Relaxed structures: Fdd2 Y3Ge5(010) on I4/mmm TiAl3(112)

2 cells of Y3Ge5(010) on 3 of TiAl3(112), with [10-1] along [1-31]; the film is strained by +4.5% and −0.4% in the plane and −0.9% along its normal. The learned potential PET-MAD placed the film on the substrate, for up to three pairs of terminations. DFT then relaxed up to 6 Å on each side of the interface, with the rest of the substrate held and the rest of the film rigid, and the same atoms of each slab alone.

The interface (54 Al, 30 Ge, 18 Ti and 18 Y atoms), relaxed in r2SCAN+rVV10:
120
Lattice="5.0545 5.3961 0 -10.1089 5.3961 0 0 0 38.4" pbc="T T F"
Al 0.319 1.389 6.709
Al -4.737 4.015 6.711
Al 0.317 4.015 6.711
Al -7.389 5.4 6.656
Al -2.335 5.4 6.656
Al 2.72 5.4 6.656
Al -4.735 6.785 6.709
Al 0.319 6.785 6.709
Al -4.737 9.411 6.711
Ti -2.141 2.7 6.763
Ti -7.196 8.097 6.763
Ti -2.141 8.097 6.763
Al -0.694 2.699 9.016
Al -3.244 4.047 8.981
Al 1.81 4.047 8.981
Ti -5.78 5.397 8.953
Ti -0.726 5.397 8.953
Ti 4.329 5.397 8.953
Al -8.299 6.745 8.981
Al -3.245 6.745 8.981
Al 1.809 6.745 8.981
Al -5.748 8.095 9.016
Al -0.694 8.095 9.016
Al -3.244 9.443 8.981
Al -1.793 1.349 11.262
Ti -4.321 2.698 11.262
Ti 0.734 2.698 11.262
Al -6.848 4.047 11.262
Al -1.793 4.047 11.262
Al 3.261 4.047 11.262
Al -9.375 5.396 11.262
Al -4.321 5.396 11.262
Al 0.734 5.396 11.262
Al -6.848 6.745 11.262
Al -1.793 6.745 11.262
Ti -4.321 8.094 11.262
Al -0.353 1.349 13.544
Al -2.88 2.698 13.544
Al 2.174 2.698 13.544
Al -5.408 4.047 13.544
Al -0.353 4.047 13.544
Ti -7.935 5.396 13.544
Ti -2.88 5.396 13.544
Ti 2.174 5.396 13.544
Al -5.408 6.745 13.544
Al -0.353 6.745 13.544
Al -2.88 8.094 13.544
Al -5.408 9.443 13.544
Al 1.077 1.348 15.772
Al 1.112 4.028 15.844
Al -3.936 4.075 15.774
Al -6.453 5.39 15.804
Al -1.436 5.4 15.807
Al 3.638 5.398 15.819
Al 1.108 6.704 15.79
Al -3.97 6.763 15.829
Ti -1.437 8.1 15.825
Al -3.949 9.451 15.849
Ti -1.441 2.707 15.86
Ti -6.449 8.101 15.863
Al -4.763 2.69 17.903
Al -7.565 6.71 17.91
Ti 0.034 0.036 18.121
Al 0.011 2.682 18.137
Al -7.513 4.045 18.133
Al 2.609 4.045 18.113
Ti -0.019 5.359 18.057
Al -2.536 6.696 18.054
Al 2.618 6.685 18.14
Al -2.481 4.074 18.168
Ti -5.06 5.385 18.158
Al -4.923 8.127 18.35
Ge 1.452 5.266 20.241
Ge -0.85 4.139 20.308
Ge -6.446 5.058 20.341
Ge -4.468 9.851 20.507
Y 1.575 2.03 20.613
Y -0.811 7.412 20.559
Y -2.217 1.994 21.699
Ge -4.351 4.258 21.715
Y -4.86 7.237 21.694
Ge 3.196 4.28 21.81
Ge 0.427 1.381 23.136
Y -7.397 4.56 23.053
Y 0.265 4.604 23.119
Ge -2.118 6.787 23.059
Ge -7.311 7.679 23.42
Ge 0.26 7.7 23.4
Ge -1.493 2.388 24.52
Ge -4.017 7.764 24.506
Y -3.53 4.72 24.625
Y 4.053 4.71 24.654
Ge -6.262 5.554 25.682
Ge 1.32 5.554 25.682
Y 1.434 2.037 25.975
Y -1.093 7.433 25.975
Ge -0.801 4.232 26.068
Ge -3.328 9.628 26.068
Y -2.349 2.047 27.448
Ge -4.588 4.249 27.372
Ge 2.994 4.249 27.372
Y -4.876 7.443 27.448
Ge 0.073 0.15 27.756
Ge -2.454 5.546 27.756
Y -7.284 4.694 28.807
Y 0.297 4.694 28.807
Ge -7.779 7.679 28.807
Ge -0.197 7.679 28.807
Ge -1.019 2.316 30.097
Ge -3.546 7.712 30.097
Y -3.616 4.646 30.287
Y 3.966 4.646 30.287
Ge -5.896 7.05 30.496
Ge 1.686 7.05 30.496
Y 1.47 1.974 31.523
Y -1.058 7.371 31.523
Ge -0.973 4.37 31.675
Ge -3.501 9.766 31.675
Ge -6.203 4.948 31.803
Ge 1.379 4.948 31.803

The strained slab of Fdd2 Y3Ge5(010) alone (30 Ge and 18 Y atoms), relaxed in r2SCAN+rVV10:
48
Lattice="5.0545 5.3961 0 -10.1089 5.3961 0 0 0 25.6" pbc="T T F"
Ge 1.34 5.26 6.97
Ge -0.866 4.302 7.146
Ge -6.345 5.034 7.117
Y 1.542 2.161 7.346
Y -0.744 7.402 7.329
Ge -4.815 10.499 8.236
Y -2.19 1.99 8.479
Ge -4.396 4.373 8.546
Ge 2.999 4.293 8.634
Y -4.915 7.353 8.575
Ge -2.155 6.767 9.772
Y -7.348 4.556 9.93
Ge 0.525 1.552 10.013
Y 0.224 4.692 9.98
Ge 0.188 7.769 10.124
Ge -7.144 7.609 10.36
Ge -1.533 2.373 11.315
Y -3.51 4.727 11.43
Y 4.116 4.744 11.447
Ge -4.009 7.736 11.356
Ge -6.235 5.547 12.504
Ge 1.347 5.547 12.504
Y 1.461 2.03 12.797
Y -1.067 7.426 12.797
Ge -0.774 4.225 12.89
Ge -3.301 9.621 12.89
Ge -4.561 4.242 14.194
Ge 3.021 4.242 14.194
Y -2.322 2.041 14.27
Y -4.849 7.437 14.27
Ge 0.1 0.143 14.578
Ge -2.427 5.539 14.578
Y -7.257 4.687 15.629
Y 0.324 4.687 15.629
Ge -7.752 7.672 15.629
Ge -0.17 7.672 15.629
Ge -0.992 2.309 16.919
Ge -3.52 7.705 16.919
Y -3.589 4.639 17.109
Y 3.993 4.639 17.109
Ge -5.869 7.043 17.318
Ge 1.713 7.043 17.318
Y 1.497 1.968 18.345
Y -1.031 7.364 18.345
Ge -0.946 4.364 18.497
Ge -3.474 9.76 18.497
Ge -6.176 4.941 18.625
Ge 1.405 4.941 18.625

The interface (54 Al, 30 Ge, 18 Ti and 18 Y atoms), relaxed in r2SCAN+rVV10:
120
Lattice="5.0545 5.3961 0 -10.1089 5.3961 0 0 0 38.4" pbc="T T F"
Al -7.389 5.4 6.618
Al -2.335 5.4 6.618
Al 2.72 5.4 6.618
Al 0.319 1.389 6.671
Ti -2.141 2.7 6.725
Al -4.737 4.015 6.673
Al 0.317 4.015 6.673
Al -4.735 6.785 6.671
Al 0.319 6.785 6.671
Ti -7.196 8.097 6.725
Ti -2.141 8.097 6.725
Al -4.737 9.411 6.673
Al -3.244 4.047 8.943
Al 1.81 4.047 8.943
Ti -5.78 5.397 8.915
Ti -0.726 5.397 8.915
Ti 4.329 5.397 8.915
Al -8.299 6.745 8.943
Al -3.245 6.745 8.943
Al 1.809 6.745 8.943
Al -3.244 9.443 8.943
Al -0.694 2.699 8.978
Al -5.748 8.095 8.978
Al -0.694 8.095 8.978
Al -1.793 1.349 11.224
Ti -4.321 2.698 11.224
Ti 0.734 2.698 11.224
Al -6.848 4.047 11.224
Al -1.793 4.047 11.224
Al 3.261 4.047 11.224
Al -9.375 5.396 11.224
Al -4.321 5.396 11.224
Al 0.734 5.396 11.224
Al -6.848 6.745 11.224
Al -1.793 6.745 11.224
Ti -4.321 8.094 11.224
Al -0.353 1.349 13.506
Al -2.88 2.698 13.506
Al 2.174 2.698 13.506
Al -5.408 4.047 13.506
Al -0.353 4.047 13.506
Ti -7.935 5.396 13.506
Ti -2.88 5.396 13.506
Ti 2.174 5.396 13.506
Al -5.408 6.745 13.506
Al -0.353 6.745 13.506
Al -2.88 8.094 13.506
Al -5.408 9.443 13.506
Al -3.958 9.468 15.736
Al 1.077 1.35 15.774
Ti -1.422 2.691 15.806
Al 1.079 4.04 15.792
Al -3.934 4.055 15.778
Al -6.489 5.406 15.772
Al -1.426 5.387 15.791
Al 3.633 5.399 15.77
Al -3.946 6.722 15.772
Al 1.085 6.729 15.762
Ti -6.484 8.096 15.803
Ti -1.453 8.102 15.803
Al -2.475 1.366 18.042
Al -4.957 2.693 17.959
Al 2.561 4.108 18.004
Ti -5.066 5.418 18.007
Al -7.605 6.71 18.044
Al -4.747 8.101 17.954
Ti -5.058 10.767 18.043
Al -7.538 4.096 18.053
Al -2.447 4.075 18.115
Ti 0.004 5.399 18.071
Al -2.422 6.673 18.131
Al 0.105 2.689 18.185
Ge -6.389 5.135 20.206
Ge 1.323 4.973 20.25
Ge -3.866 5.711 20.346
Ge 3.74 5.856 20.291
Y -6.304 8.106 20.521
Y -3.781 2.657 20.608
Ge 1.017 2.929 21.702
Y -1.27 5.365 21.688
Ge -1.507 8.374 21.665
Y -8.835 5.366 21.778
Ge -3.882 7.724 22.058
Ge -1.367 2.387 22.152
Y 2.407 5.335 23.226
Y -5.165 5.309 23.253
Ge 0.324 7.638 23.31
Ge -7.171 7.713 23.294
Ge -2.446 4.344 24.24
Ge -4.998 9.746 24.25
Y -2.54 7.912 24.646
Y 0.02 2.518 24.676
Ge -7.911 5.73 24.712
Ge -0.326 5.697 24.727
Ge -4.094 5.741 26.046
Ge 3.487 5.741 26.046
Y -3.805 2.547 26.14
Y -6.332 7.943 26.14
Ge -6.221 4.435 26.424
Ge 1.36 4.435 26.424
Y -8.973 5.228 27.506
Y -1.392 5.228 27.506
Ge -0.818 2.251 27.556
Ge -3.345 7.647 27.556
Ge -7.796 7.712 28.656
Ge -0.214 7.712 28.656
Ge -2.842 3.031 28.993
Y -5.085 5.366 28.959
Y 2.497 5.366 28.959
Ge -5.369 8.427 28.993
Y -0.07 2.649 30.354
Ge -7.878 5.645 30.354
Ge -0.297 5.645 30.354
Y -2.597 8.045 30.354
Ge -2.643 4.957 30.757
Ge -5.171 10.354 30.757
Y -4.134 2.589 31.595
Y -6.661 7.985 31.595
Ge -5.966 5.02 31.842
Ge 1.616 5.02 31.842

The strained slab of Fdd2 Y3Ge5(010) alone (30 Ge and 18 Y atoms), relaxed in r2SCAN+rVV10:
48
Lattice="5.0545 5.3961 0 -10.1089 5.3961 0 0 0 25.6" pbc="T T F"
Ge -6.298 5.086 7.056
Ge 1.284 5.088 7.057
Ge -3.946 5.647 7.167
Ge 3.636 5.645 7.166
Y -3.854 2.658 7.29
Y -6.38 8.052 7.29
Ge 0.975 2.974 8.286
Ge -1.552 8.369 8.288
Y -8.896 5.36 8.535
Y -1.314 5.359 8.535
Ge -1.361 2.301 8.694
Ge -3.89 7.699 8.697
Y -5.24 5.327 10.004
Y 2.343 5.327 10.004
Ge -7.256 7.736 10.003
Ge 0.327 7.736 10.004
Ge -2.492 4.428 11.044
Ge -5.019 9.823 11.044
Y -0.045 2.573 11.352
Ge -7.945 5.784 11.44
Ge -0.363 5.784 11.439
Y -2.572 7.969 11.353
Ge -4.126 5.777 12.769
Ge 3.455 5.777 12.769
Y -3.837 2.584 12.863
Y -6.364 7.98 12.863
Ge -6.254 4.471 13.147
Ge 1.328 4.471 13.147
Y -9.006 5.265 14.229
Y -1.424 5.265 14.229
Ge -0.851 2.287 14.279
Ge -3.378 7.683 14.279
Ge -7.828 7.748 15.379
Ge -0.246 7.748 15.379
Ge -2.875 3.067 15.716
Y -5.117 5.402 15.682
Y 2.464 5.402 15.682
Ge -5.402 8.463 15.716
Y -0.102 2.685 17.077
Ge -7.911 5.682 17.077
Ge -0.329 5.682 17.077
Y -2.63 8.081 17.077
Ge -2.676 4.994 17.48
Ge -5.203 10.39 17.48
Y -4.166 2.626 18.317
Y -6.693 8.022 18.317
Ge -5.998 5.056 18.565
Ge 1.583 5.056 18.565
